Relaxed structures from a DFT study of the gas-phase reaction CH3CH2OH + cyclo[OSiH2OSiH2OSiH2] → CH3CH2OSiH2OSiH2OSiH2OH; second reactant: a molecular model of a siloxane ring of three Si, surface modeled: silica

They can include metastable forms and fragments. Learned potentials proposed many of the starting structures.

A free molecule (2 C, 12 H, 4 O and 3 Si atoms, singlet), relaxed in ωB97X-D3(BJ):
21
pbc="F F F"
C -2.55 0.377 -1.027
H -1.957 0.077 -1.905
H -3.404 -0.312 -0.937
H -2.934 1.394 -1.197
C -1.706 0.329 0.232
H -1.323 -0.692 0.408
H -2.302 0.618 1.115
O -0.596 1.229 0.099
Si 0.362 1.592 1.394
H 1.321 2.6 0.896
H -0.481 2.091 2.504
O 1.136 0.263 1.937
Si 2.124 -0.933 1.41
H 3.42 -0.339 1.004
H 2.285 -1.895 2.519
O 1.448 -1.718 0.149
Si 1.207 -1.437 -1.453
H 2.305 -2.04 -2.238
H -0.101 -2.061 -1.78
O 1.214 0.163 -1.788
H 0.532 0.695 -1.344
